Relaxed surfaces of CoFe3Si4 (P31)

Miller indices refer to the conventional cell with roughly a = 6.2 Å, c = 7.7 Å. A slab's termination, or an adsorbate's site, needn't be the most stable one. Unless it was free, the lattice is the bulk crystal's, which may come from another functional.

A (10-11) slab (9 Co, 27 Fe and 36 Si atoms, net moment 39.7 μB), relaxed in r2SCAN with the first 24 atoms held:
72
Lattice="6.255 0 0 3.1275 9.3767 0 0 0 26.1854" pbc="T T F"
Fe 6.777 1.714 11.492
Co 3.638 4.853 11.506
Fe 6.773 7.977 11.526
Si 4.647 2.598 11.562
Si 7.742 5.712 11.608
Si 4.604 8.884 11.565
Si 5.221 0.059 12.381
Si 2.059 3.167 12.406
Si 5.23 6.284 12.418
Fe 2.972 1.045 12.488
Fe 6.079 4.143 12.477
Co 2.961 7.279 12.494
Fe 5.171 1.892 13.72
Fe 2.113 5.003 13.739
Fe 5.226 8.171 13.68
Si 1.09 1.051 13.777
Si 4.276 4.175 13.802
Si 7.366 7.26 13.807
Si 6.752 3.568 14.607
Si 3.678 6.704 14.622
Si 3.63 0.44 14.663
Fe 2.766 2.61 14.694
Fe 5.909 5.703 14.688
Co 9.039 8.851 14.689
Fe 6.678 1.782 7.136
Si 4.424 2.619 7.111
Fe 3.558 4.923 7.135
Si 7.567 5.822 7.08
Si 4.617 8.897 7.223
Co 6.754 7.983 7.255
Si 5.252 6.371 7.83
Si 5.218 0.066 7.879
Si 2.1 3.201 7.874
Fe 6.088 4.131 8.028
Fe 2.994 7.246 7.995
Co 2.954 1.063 8.096
Fe 5.225 1.91 9.277
Fe 2.085 5.04 9.268
Si 1.127 0.992 9.413
Si 4.255 4.138 9.394
Si 7.427 7.296 9.364
Fe 5.23 8.132 9.367
Si 3.673 0.445 10.192
Si 6.787 3.574 10.217
Si 3.636 6.689 10.183
Co 2.777 2.608 10.273
Fe 5.903 5.747 10.266
Fe 9.031 8.819 10.258
Co 6.764 1.707 15.921
Fe 3.635 4.875 15.949
Si 4.613 2.592 16.027
Si 7.706 5.711 16.041
Fe 6.795 7.948 15.957
Si 4.636 8.854 15.976
Si 5.19 0.085 16.801
Si 2.056 3.175 16.806
Si 5.225 6.301 16.824
Fe 2.951 1.022 16.932
Co 6.091 4.11 16.868
Fe 2.949 7.306 16.927
Fe 5.203 1.87 18.187
Fe 2.116 4.99 18.167
Fe 5.154 8.166 18.173
Si 1.146 1.088 18.347
Si 4.346 4.172 18.408
Si 7.401 7.277 18.382
Co 5.93 5.691 18.946
Si 3.664 0.319 19.109
Fe 2.807 2.58 19.106
Si 6.761 3.52 19.06
Si 3.735 6.498 19.123
Fe 9.108 8.78 19.081

A (10-11) slab (9 Co, 27 Fe and 36 Si atoms, net moment 39.4 μB), relaxed in r2SCAN with the first 24 atoms held:
72
Lattice="6.255 0 0 3.1275 9.3767 0 0 0 26.2192" pbc="T T F"
Fe 5.226 1.924 11.492
Fe 2.043 5.021 11.532
Si 1.111 1.013 11.619
Si 4.217 4.181 11.589
Si 7.404 7.305 11.614
Fe 5.241 8.133 11.551
Si 3.678 0.457 12.434
Si 3.625 6.698 12.419
Co 2.784 2.604 12.501
Si 6.757 3.57 12.475
Fe 5.893 5.739 12.506
Fe 9.037 8.832 12.5
Fe 6.777 1.714 13.725
Co 3.638 4.853 13.74
Si 4.647 2.598 13.796
Si 7.742 5.712 13.841
Fe 6.773 7.977 13.759
Si 4.604 8.884 13.798
Si 5.221 0.059 14.615
Si 2.059 3.167 14.64
Fe 2.972 1.045 14.722
Fe 6.079 4.143 14.71
Si 5.23 6.284 14.652
Co 2.961 7.279 14.728
Si 1.264 1.015 7.09
Fe 5.275 1.842 7.131
Si 4.418 4.148 7.084
Fe 5.252 8.14 7.126
Fe 2.18 4.95 7.152
Si 7.438 7.235 7.232
Si 3.639 6.652 7.831
Si 3.625 0.395 7.873
Si 6.738 3.541 7.874
Fe 2.79 2.629 8.049
Co 5.893 5.715 8.071
Fe 9.066 8.871 8.066
Fe 6.787 1.721 9.294
Fe 3.617 4.839 9.283
Si 4.607 2.585 9.387
Si 7.705 5.749 9.416
Co 6.815 7.985 9.366
Si 4.661 8.865 9.399
Si 5.234 0.051 10.231
Si 2.058 3.169 10.219
Si 5.209 6.349 10.17
Fe 2.985 7.257 10.249
Co 2.971 1.04 10.308
Fe 6.038 4.178 10.294
Fe 5.233 8.17 15.915
Si 1.098 1.044 16.022
Fe 5.171 1.894 15.95
Si 4.266 4.144 16.01
Fe 2.095 4.999 15.988
Si 7.382 7.26 16.08
Si 3.666 0.387 16.834
Si 3.688 6.72 16.843
Si 6.743 3.548 16.858
Fe 5.892 5.712 16.91
Co 9.021 8.859 16.862
Fe 2.785 2.595 17.001
Co 6.747 1.669 18.145
Fe 3.605 4.886 18.155
Fe 6.765 7.973 18.24
Si 4.561 8.819 18.313
Si 4.621 2.587 18.395
Si 7.64 5.694 18.429
Si 5.199 0.15 19.027
Fe 2.899 1.117 19.045
Co 6.074 4.158 19.008
Si 1.897 3.235 19.135
Si 5.217 6.304 19.108
Fe 2.957 7.288 19.087

A (11-20) slab (12 Co, 36 Fe and 48 Si atoms, net moment 52.5 μB), relaxed in r2SCAN with the first 42 atoms held:
96
Lattice="7.6536 0 0 0 10.8341 0 0 0 26.3228" pbc="T T F"
Si 1.342 0.02 10.824
Si 3.894 3.586 10.815
Fe 6.162 3.62 10.765
Si 6.445 7.228 10.78
Fe 1.06 7.255 10.835
Fe 3.611 10.794 10.82
Fe 2.179 2.209 11.503
Co 4.749 5.807 11.505
Fe 7.311 9.417 11.487
Fe 7.282 1.305 11.673
Co 2.198 4.924 11.683
Fe 4.76 8.521 11.693
Si 0.39 3.376 12.346
Fe 4.73 1.904 12.371
Co 7.3 5.52 12.359
Si 2.958 6.993 12.4
Fe 2.209 9.147 12.367
Si 5.523 10.645 12.351
Si 5.509 4.152 12.939
Si 2.941 0.59 12.96
Si 0.42 7.785 12.998
Si 2.972 3.238 13.325
Si 0.407 10.523 13.336
Si 5.492 6.868 13.368
Si 6.445 1.811 13.908
Fe 3.611 5.377 13.947
Si 3.894 9.003 13.942
Fe 6.162 9.037 13.892
Fe 1.06 1.838 13.962
Si 1.342 5.437 13.952
Co 4.749 0.39 14.633
Fe 7.311 4 14.614
Fe 2.179 7.626 14.631
Fe 4.76 3.104 14.821
Fe 7.282 6.722 14.8
Co 2.198 10.341 14.81
Co 7.3 0.103 15.486
Si 2.958 1.576 15.527
Fe 2.209 3.73 15.494
Si 5.523 5.228 15.479
Fe 4.73 7.321 15.498
Si 0.39 8.793 15.473
Si 4.948 7.098 6.954
Si 2.915 3.16 7.075
Si 0.37 10.518 7.109
Si 6.475 1.733 7.648
Si 1.304 5.296 7.576
Fe 1.098 1.809 7.704
Fe 3.59 5.325 7.737
Fe 6.238 8.958 7.684
Si 3.897 9.202 7.685
Fe 2.279 7.47 8.205
Co 4.791 0.397 8.409
Fe 7.291 3.921 8.398
Fe 7.271 6.761 8.44
Fe 4.803 3.109 8.523
Co 2.162 10.323 8.586
Si 5.515 5.245 9.141
Si 0.487 8.797 9.137
Si 2.974 1.567 9.153
Co 7.278 0.072 9.284
Fe 2.191 3.749 9.273
Fe 4.729 7.372 9.281
Si 0.424 2.31 9.849
Si 2.942 6.001 9.891
Si 5.482 9.619 9.856
Si 5.489 1.451 10.242
Si 0.403 5.115 10.202
Si 2.914 8.676 10.152
Si 0.42 2.341 16.13
Si 2.939 6.003 16.1
Si 5.527 9.598 16.051
Si 2.919 8.705 16.441
Si 5.493 1.417 16.48
Si 0.398 5.08 16.451
Fe 6.167 3.552 16.987
Fe 1.065 7.267 17.037
Fe 3.623 10.817 17.042
Si 1.347 0.041 17.173
Si 3.877 3.703 17.163
Si 6.462 7.149 17.162
Co 4.744 5.783 17.716
Fe 2.241 2.189 17.829
Fe 7.353 9.376 17.842
Co 2.144 4.97 17.925
Fe 4.763 8.521 17.853
Fe 7.231 1.275 17.971
Co 7.289 5.501 18.523
Si 0.427 3.441 18.579
Si 3.079 6.963 18.62
Fe 2.069 9.071 18.639
Si 5.464 10.64 18.649
Fe 4.631 2.006 18.68
Si 5.554 4.202 19.181
Si 2.981 0.377 19.27
Si 0.716 7.271 19.358

A (01-12) slab (12 Co, 36 Fe and 48 Si atoms, net moment 52.1 μB), relaxed in r2SCAN with the first 42 atoms held:
96
Lattice="6.255 0 0 0 13.2648 0 0 0 26.259" pbc="T T F"
Si 1.476 10.256 10.748
Co 5.911 0.115 10.778
Si 1.519 1.41 10.784
Fe 5.893 4.542 10.769
Si 1.487 5.877 10.795
Fe 5.909 8.958 10.801
Fe 2.043 3.568 11.488
Fe 2.113 8.009 11.501
Fe 2.099 12.371 11.459
Fe 3.649 1.34 11.667
Co 3.638 5.776 11.654
Fe 3.645 10.218 11.655
Fe 6.099 2.337 12.335
Si 4.217 3.626 12.328
Si 4.276 8.073 12.329
Fe 6.079 6.748 12.363
Co 6.089 11.186 12.352
Si 4.239 12.5 12.37
Si 0.551 0.05 12.925
Si 0.502 4.513 12.938
Si 0.497 8.879 12.936
Si 2.094 2.231 13.321
Si 2.059 6.678 13.339
Si 2.103 11.112 13.347
Fe 2.782 0.117 13.927
Si 4.604 1.415 13.873
Co 2.784 4.54 13.904
Si 4.647 5.835 13.909
Fe 2.766 8.966 13.894
Si 4.615 10.301 13.92
Fe 5.226 3.531 14.585
Fe 5.171 7.992 14.613
Fe 5.241 12.433 14.627
Fe 0.518 1.377 14.78
Fe 0.522 5.765 14.792
Co 0.51 10.201 14.78
Co 2.961 2.346 15.478
Si 1.111 3.659 15.496
Fe 2.972 6.762 15.461
Si 1.09 8.05 15.454
Fe 2.951 11.172 15.489
Si 1.149 12.497 15.455
Si 2.136 2.296 7.092
Si 2.339 6.841 7.08
Si 2.116 11.042 7.086
Fe 2.765 0.077 7.603
Si 4.613 5.823 7.628
Si 4.566 10.248 7.612
Si 4.69 1.361 7.682
Fe 2.673 4.559 7.678
Co 2.768 8.957 7.786
Fe 5.121 3.61 8.338
Fe 5.236 7.999 8.309
Fe 5.158 12.368 8.339
Fe 0.568 5.77 8.465
Fe 0.45 10.15 8.514
Co 0.544 1.369 8.557
Si 1.084 3.571 9.134
Si 1.161 8.026 9.145
Si 1.074 12.48 9.099
Fe 3.02 2.306 9.262
Co 3.02 6.747 9.31
Fe 2.959 11.22 9.262
Si 3.68 0.074 9.823
Si 3.582 4.491 9.824
Si 3.641 8.91 9.837
Si 5.251 2.234 10.172
Si 5.229 6.681 10.204
Si 5.212 11.111 10.216
Si 3.648 4.454 16.037
Si 3.632 0.035 16.071
Si 3.632 8.96 16.102
Si 5.244 6.69 16.427
Si 5.187 11.111 16.443
Si 5.182 2.28 16.454
Co 5.874 8.983 16.948
Fe 5.929 0.164 16.989
Fe 5.895 4.502 17.04
Si 1.532 10.211 17.076
Si 1.555 1.418 17.161
Si 1.473 5.908 17.159
Fe 2.143 8.037 17.74
Fe 1.943 3.615 17.831
Fe 2.06 12.359 17.809
Co 3.69 1.354 17.868
Fe 3.696 5.711 17.892
Fe 3.679 10.282 18.07
Co 6.089 6.808 18.498
Fe 6.155 11.182 18.545
Fe 6.157 2.402 18.65
Si 4.257 8.021 18.607
Si 4.118 3.504 18.683
Si 4.282 12.58 18.668
Si 0.418 8.916 19.126
Si 0.422 0.129 19.252
Si 6.144 4.729 19.341

A (0001) slab (6 Co, 18 Fe and 24 Si atoms, net moment 25 μB), relaxed in r2SCAN with the first 18 atoms held:
48
Lattice="6.255 0 0 -3.1275 5.417 0 0 0 29.1647" pbc="T T F"
Fe 2.099 0.04 11.89
Si -1.034 1.831 12.172
Fe 2.972 2.314 13.039
Fe 0.522 3.513 13.009
Co 2.784 5.027 13.028
Si 3.63 0.189 13.802
Si 1.09 1.265 13.788
Si -1.608 3.966 13.771
Fe 5.171 1.797 14.441
Si 2.059 3.606 14.724
Fe 2.766 1.417 15.59
Fe -0.176 4.112 15.56
Co -2.617 5.315 15.579
Si 4.615 0.311 16.339
Si 0.497 2.041 16.322
Si 4.276 3.049 16.353
Fe 2.113 3.579 16.992
Si -1.025 5.397 17.275
Si 2.141 3.605 7.043
Fe 2.751 1.366 7.94
Fe -0.067 4.213 8.028
Co -2.552 5.231 7.985
Si 0.549 2.027 8.226
Si 4.239 3.023 8.344
Si 4.734 0.393 8.484
Fe 2.062 3.591 9.41
Si 2.036 0.096 9.672
Fe -0.336 3.21 10.321
Fe 3.69 1.832 10.408
Co -0.205 0.512 10.466
Si 1.086 4.886 11.234
Si 1.483 2.168 11.266
Si 3.665 3.892 11.25
Co -0.149 0.465 18.108
Fe 3.67 1.687 18.134
Fe -0.297 3.188 18.144
Si 1.538 2.106 18.875
Si 3.689 3.825 18.887
Si 1.094 4.85 18.895
Fe -1.042 5.41 19.555
Si 5.226 1.771 19.753
Co 2.725 4.99 20.666
Fe 2.936 2.379 20.798
Fe 0.547 3.425 20.775
Si 3.622 0.19 21.427
Si 1.109 1.142 21.488
Si -1.618 4.072 21.527
Fe 5.176 1.855 21.935

A (01-11) slab (9 Co, 27 Fe and 36 Si atoms, net moment 38 μB), relaxed in r2SCAN with the first 27 atoms held:
72
Lattice="6.255 0 0 -3.1275 9.3767 0 0 0 27.1488" pbc="T T F"
Si 4.217 2.731 11.154
Co 3.638 4.983 11.236
Fe -0.346 8.267 11.492
Si 2.094 1.085 11.626
Fe 2.113 7.139 11.836
Si 4.604 0.131 11.874
Si 0.502 3.363 12.025
Fe -0.176 5.662 12.228
Si -1.979 6.923 12.638
Fe -2.61 9.17 12.717
Co 2.784 3.067 12.944
Si 2.059 5.271 13.124
Fe 5.226 1.889 13.25
Si 4.647 4.286 13.381
Si 0.497 7.48 13.478
Co 2.961 0.474 13.697
Si 1.111 1.706 14.152
Fe 0.522 3.926 14.19
Fe 2.766 7.243 14.411
Si 5.23 0.072 14.61
Fe -1.084 6.086 14.764
Si 3.678 2.29 14.947
Si -1.64 8.494 14.88
Fe 2.972 4.643 15.153
Si 1.09 5.86 15.576
Co 0.51 8.112 15.657
Fe -0.346 2.019 15.913
Fe 2.641 5.186 7.094
Si 2.269 7.489 7.249
Si -1.706 6.472 7.44
Si 3.709 0.12 7.547
Fe -1.121 4.175 7.517
Fe 3.116 2.508 7.796
Si 1.111 3.663 8.067
Fe 0.534 6.012 8.2
Si 5.31 2.04 8.467
Co 2.757 9.246 8.611
Si 1.522 1.079 8.738
Fe -0.995 8.132 8.81
Si 3.544 4.418 9.089
Co 2.97 6.717 9.345
Si 1.103 7.946 9.69
Fe 3.668 0.844 9.783
Fe -0.323 4.091 9.943
Si -1.033 6.311 10.169
Fe 2.039 2.902 10.275
Si 1.483 5.359 10.459
Si -2.546 8.533 10.536
Fe -0.195 1.535 10.67
Si -1.034 4.213 16.057
Fe 2.116 0.896 16.23
Si 1.477 3.27 16.329
Si 3.62 6.495 16.485
Fe 2.944 8.765 16.639
Si 4.257 0.662 17.053
Fe 3.65 2.917 17.155
Co -0.354 6.212 17.309
Si -1.057 8.412 17.502
Fe 2.113 5.027 17.736
Si 0.528 1.181 17.834
Si 1.534 7.362 17.85
Co -0.198 3.682 18.179
Si 4.26 4.935 18.527
Fe 3.709 7.166 18.717
Fe 2.834 0.923 18.93
Si 2.045 3.177 19.003
Fe 2.071 9.152 19.214
Si 4.732 2.159 19.269
Si 0.521 5.513 19.379
Fe -0.111 7.808 19.585
Co 0.578 1.766 19.87
Si -2.014 9.008 20.163

A (11-22) slab (15 Co, 45 Fe and 60 Si atoms, net moment 67.5 μB), relaxed in r2SCAN with the first 48 atoms held:
120
Lattice="9.8845 0 0 0 10.8341 0 0 0 26.144" pbc="T T F"
Si 4.96 0.59 10.976
Fe 4.017 9.147 10.98
Co 7.418 0.39 11.127
Si 6.319 9.003 11.134
Si 5.214 3.238 11.239
Fe 7.545 3.104 11.266
Si 8.553 5.228 11.293
Fe 6.103 5.377 11.317
Fe 7.951 7.321 11.809
Si 8.914 9.569 11.756
Si 0.367 7.228 11.914
Fe 1.485 9.417 11.913
Fe 1.58 1.305 12.076
Si 9.172 1.451 12.099
Si 2.596 3.376 12.115
Fe 0.138 3.62 12.081
Co 2.028 5.52 12.595
Si 3.032 7.785 12.6
Si 4.349 5.437 12.756
Fe 5.427 7.626 12.752
Fe 4.137 1.838 12.943
Co 5.555 10.341 12.879
Si 3.235 10.523 12.871
Si 6.597 1.576 12.953
Fe 5.996 3.73 13.402
Si 6.939 6.007 13.398
Co 9.397 5.807 13.549
Si 8.298 3.586 13.556
Fe 9.525 8.521 13.687
Si 7.193 8.655 13.661
Si 0.647 10.645 13.714
Fe 8.082 10.794 13.738
Fe 0.046 1.904 14.231
Si 1.008 4.152 14.178
Si 2.346 1.811 14.336
Fe 3.464 4 14.335
Fe 3.559 6.722 14.498
Si 1.267 6.868 14.521
Si 4.575 8.793 14.537
Fe 2.117 9.037 14.503
Co 4.008 0.103 15.017
Si 5.011 2.368 15.022
Si 6.328 0.02 15.177
Fe 7.406 2.209 15.174
Co 7.534 4.924 15.301
Si 5.215 5.106 15.293
Si 8.576 6.993 15.375
Fe 6.116 7.255 15.364
Si 6.511 7.024 7.122
Si 5.195 1.302 7.184
Fe 7.601 1.328 7.225
Si 8.752 3.429 7.248
Fe 7.313 9.277 7.237
Fe 6.313 3.398 7.295
Si 8.954 7.602 7.556
Si 0.427 5.388 7.79
Co 7.979 5.439 7.868
Si 9.215 10.41 7.883
Si 2.685 1.558 8.023
Fe 0.231 1.739 8.043
Fe 1.434 7.535 7.986
Co 1.58 10.376 8.176
Si 3.096 5.962 8.43
Fe 2.003 3.695 8.529
Si 4.33 3.66 8.564
Co 5.425 5.751 8.677
Si 3.269 8.743 8.674
Fe 5.6 8.492 8.785
Fe 4.138 0.039 8.892
Si 6.465 10.68 8.86
Fe 5.998 1.986 9.365
Si 6.975 4.206 9.421
Si 8.338 1.814 9.534
Fe 9.49 4.031 9.533
Fe 9.536 6.741 9.633
Fe 8.044 9.021 9.631
Si 7.187 6.847 9.664
Si 0.602 8.867 9.692
Co 0.006 0.131 10.191
Si 1.002 2.331 10.176
Si 2.372 0.02 10.329
Fe 3.458 2.24 10.281
Si 1.313 5.133 10.443
Co 3.589 4.927 10.453
Si 4.617 6.993 10.471
Fe 2.173 7.283 10.486
Si 8.932 0.565 15.772
Fe 7.963 9.088 15.848
Co 1.489 0.417 15.954
Si 0.389 9.064 15.989
Fe 1.594 3.124 16.148
Si 9.124 3.314 16.061
Si 2.596 5.235 16.166
Fe 0.18 5.457 16.192
Si 2.993 9.626 16.536
Fe 2 7.406 16.669
Si 4.419 7.232 16.808
Si 3.197 1.461 16.935
Fe 4.116 3.568 16.896
Fe 5.47 9.423 16.883
Fe 5.633 1.269 17.069
Si 6.541 3.431 17.051
Co 5.959 5.538 17.402
Si 6.955 7.671 17.513
Fe 9.341 7.568 17.588
Si 8.234 5.419 17.708
Co 9.504 10.407 17.667
Fe 8.019 1.788 17.784
Si 7.288 10.358 17.804
Si 0.627 1.588 17.879
Fe 0.105 3.843 18.116
Co 3.41 5.848 18.23
Si 1.153 6.034 18.392
Fe 3.382 8.555 18.409
Si 2.425 3.721 18.556
Si 1.051 8.784 18.594
Si 4.537 10.624 18.594
Fe 2.179 10.816 18.628
Fe 4.243 2.119 18.925
Si 4.872 4.381 19.061

A (10-12) slab (12 Co, 36 Fe and 48 Si atoms, net moment 50.2 μB), relaxed in r2SCAN with the first 35 atoms held:
96
Lattice="6.255 0 0 0 13.2648 0 0 0 26.7109" pbc="T T F"
Si 2.059 8.136 11.181
Si 0.551 1.892 11.324
Si 1.487 10.801 11.276
Fe 6.079 9.032 11.573
Si 1.09 5.684 11.768
Fe 5.171 6.495 11.994
Fe 0.518 12.964 11.954
Co 5.911 3.893 12.102
Si 5.23 11.071 12.232
Si 4.604 0.542 12.293
Si 3.63 4.813 12.4
Co 2.961 11.983 12.634
Si 4.276 8.621 12.833
Fe 3.649 2.647 12.96
Fe 2.113 9.423 13.05
Si 2.094 0.79 13.247
Fe 2.766 6.848 13.152
Si 1.519 3.456 13.321
Si 0.497 7.78 13.39
Fe 6.099 1.684 13.676
Si 1.111 11.527 13.866
Co 0.51 5.601 14.02
Fe 5.226 12.429 14.05
Fe 5.909 9.766 14.178
Si 5.186 3.711 14.307
Si 4.615 6.377 14.402
Si 3.678 10.732 14.449
Fe 2.951 4.608 14.698
Si 4.217 1.26 14.894
Fe 2.043 2.071 15.12
Fe 3.645 8.54 15.08
Co 2.784 12.734 15.228
Si 2.103 6.646 15.357
Si 1.476 9.382 15.419
Si 0.502 0.389 15.525
Si 1.329 12.483 7.177
Si 1.154 7.259 7.534
Fe 6.176 10.602 7.583
Fe 5.183 7.948 7.816
Fe 5.712 5.593 7.937
Si 5.099 12.689 7.902
Co 0.439 1.162 7.962
Si 3.445 6.309 8.065
Si 4.588 2.064 8.186
Fe 2.994 0.271 8.403
Si 4.138 10.09 8.512
Fe 2.009 10.934 8.825
Fe 3.676 4.18 8.873
Si 2.128 2.333 8.96
Si 1.445 4.88 8.972
Co 2.772 8.279 8.978
Si 0.568 9.151 9.233
Co 6.118 3.184 9.51
Si 1.158 13.053 9.703
Fe 0.494 6.998 9.838
Fe 5.219 0.585 9.971
Fe 5.902 11.254 9.991
Si 5.221 5.169 10.212
Si 4.598 7.869 10.247
Si 3.62 12.198 10.185
Fe 2.896 6.056 10.533
Si 4.257 2.673 10.734
Fe 2.112 3.581 10.908
Co 3.633 10.032 10.866
Fe 2.786 0.93 11.038
Co 6.126 7.543 15.726
Si 1.123 4.191 15.906
Fe 0.512 11.49 16.106
Fe 5.221 4.994 16.186
Fe 5.891 2.423 16.279
Si 5.205 9.635 16.401
Si 3.636 3.32 16.522
Si 4.644 12.303 16.482
Fe 2.946 10.512 16.855
Si 4.302 7.121 16.97
Co 3.655 1.121 17.105
Fe 2.1 7.99 17.232
Fe 2.762 5.363 17.327
Si 2.065 12.588 17.365
Si 1.468 2.009 17.543
Si 0.51 6.352 17.737
Fe 6.122 0.237 17.912
Si 1.108 10.017 18.15
Fe 0.558 4.143 18.187
Co 5.835 8.341 18.227
Fe 5.174 10.958 18.294
Si 5.163 2.287 18.501
Co 3.034 3.066 18.727
Si 4.629 4.807 18.668
Si 3.706 9.156 18.764
Fe 3.383 6.873 19.109
Si 4.291 13.096 19.111
Fe 2.092 0.531 19.233
Fe 2.875 11.271 19.271
Si 0.61 11.975 19.517
Si 2.191 4.912 19.66

A (20-21) slab (15 Co, 45 Fe and 60 Si atoms, net moment 65.6 μB), relaxed in r2SCAN with the first 45 atoms held:
120
Lattice="6.255 0 0 3.1275 16.2375 0 0 0 26.7279" pbc="T T F"
Si 2.094 4.879 11.104
Fe 5.241 10.006 11.064
Si 1.487 1.085 11.374
Si 7.404 9.227 11.35
Co 3.638 0.231 11.51
Si 6.806 11.883 11.451
Co 2.961 2.834 11.8
Fe 2.782 10.938 11.787
Fe 2.043 7.007 11.893
Si 5.23 1.857 11.998
Si 4.217 6.214 12.177
Si 7.774 14.314 12.178
Si 3.625 8.861 12.29
Fe 3.649 13.445 12.35
Fe 5.893 7.963 12.635
Fe 9.207 16.049 12.637
Fe 5.226 4.016 12.698
Si 5.186 15.092 12.835
Si 4.604 11.341 13.022
Si 1.111 3.174 13.069
Si 6.757 5.867 13.195
Fe 6.773 10.458 13.231
Co 2.784 4.945 13.484
Fe 6.099 13.072 13.492
Fe 2.113 0.984 13.617
Si 8.349 12.094 13.657
Si 4.276 0.204 13.904
Si 7.742 8.3 13.927
Si 3.678 2.861 14.004
Co 3.638 7.446 14.063
Fe 5.909 1.915 14.34
Co 2.961 10.05 14.353
Fe 8.298 14.222 14.446
Si 5.23 9.072 14.551
Si 4.647 5.291 14.731
Si 4.217 13.429 14.73
Si 3.625 16.077 14.844
Fe 6.777 4.422 14.904
Fe 6.079 7.027 15.191
Fe 5.893 15.178 15.188
Fe 5.226 11.231 15.251
Si 2.059 6.069 15.388
Si 1.476 2.319 15.575
Si 7.366 10.389 15.622
Si 6.757 13.082 15.749
Si 4.583 16.063 7.026
Si 7.311 10.97 7.185
Si 7.629 7.882 7.306
Fe 6.815 15.398 7.266
Fe 3.126 1.489 7.548
Si 5.401 0.709 7.573
Fe 2.817 9.661 7.726
Fe 2.248 5.753 7.813
Si 3.876 7.579 7.809
Si 7.521 13.238 7.779
Si 4.422 4.914 7.863
Fe 3.453 12.336 8.151
Co 5.947 6.692 8.342
Fe 2.963 14.841 8.33
Si 5.222 13.941 8.38
Si 1.11 2.012 8.596
Fe 5.165 2.748 8.555
Si 6.695 4.551 8.707
Si 4.765 10.158 8.682
Co 6.818 9.26 9.001
Fe 2.718 3.712 9.142
Co 6.092 11.923 9.215
Fe 5.206 16.061 9.336
Si 8.289 10.887 9.52
Si 1.453 7.115 9.702
Si 7.378 15.25 9.662
Si 3.627 1.652 9.817
Fe 3.658 6.23 9.775
Fe 3.036 8.802 10.017
Fe 5.948 0.768 10.078
Fe 8.356 13.045 10.126
Si 5.254 7.925 10.168
Si 4.591 4.07 10.466
Si 4.263 12.19 10.525
Fe 6.797 3.246 10.606
Si 3.653 14.88 10.606
Fe 6.033 5.858 10.931
Co 5.915 13.975 10.924
Fe 3.641 1.448 15.771
Fe 2.996 4.031 15.999
Co 2.749 12.159 16.022
Fe 2.112 8.212 16.145
Si 5.227 3.083 16.204
Si 4.226 7.404 16.479
Si 3.657 10.07 16.509
Si 7.736 15.532 16.473
Co 3.607 14.627 16.608
Co 6.079 1.013 16.821
Fe 5.864 9.198 16.942
Si 2.002 0.075 17.009
Fe 5.232 5.224 17.011
Si 4.622 12.513 17.218
Si 1.271 4.31 17.422
Si 6.793 7.131 17.358
Fe 6.799 11.614 17.544
Fe 2.122 2.149 17.836
Fe 2.844 6.093 17.829
Fe 6.036 14.317 17.803
Si 8.235 13.304 18.06
Si 4.292 1.474 18.304
Si 3.693 3.922 18.267
Si 7.73 9.556 18.32
Co 5.881 3.132 18.412
Fe 3.701 8.773 18.359
Fe 3.12 11.272 18.615
Fe 8.304 15.534 18.712
Si 0.485 1.066 19.03
Co 6.686 5.671 18.969
Si 4.638 6.597 19.074
Si 5.37 10.264 19.136
Si 4.025 14.385 19.069
Co 6.162 8.191 19.34
Fe 5.917 16.155 19.325
Fe 5.553 12.598 19.37
Si 1.966 7.379 19.46
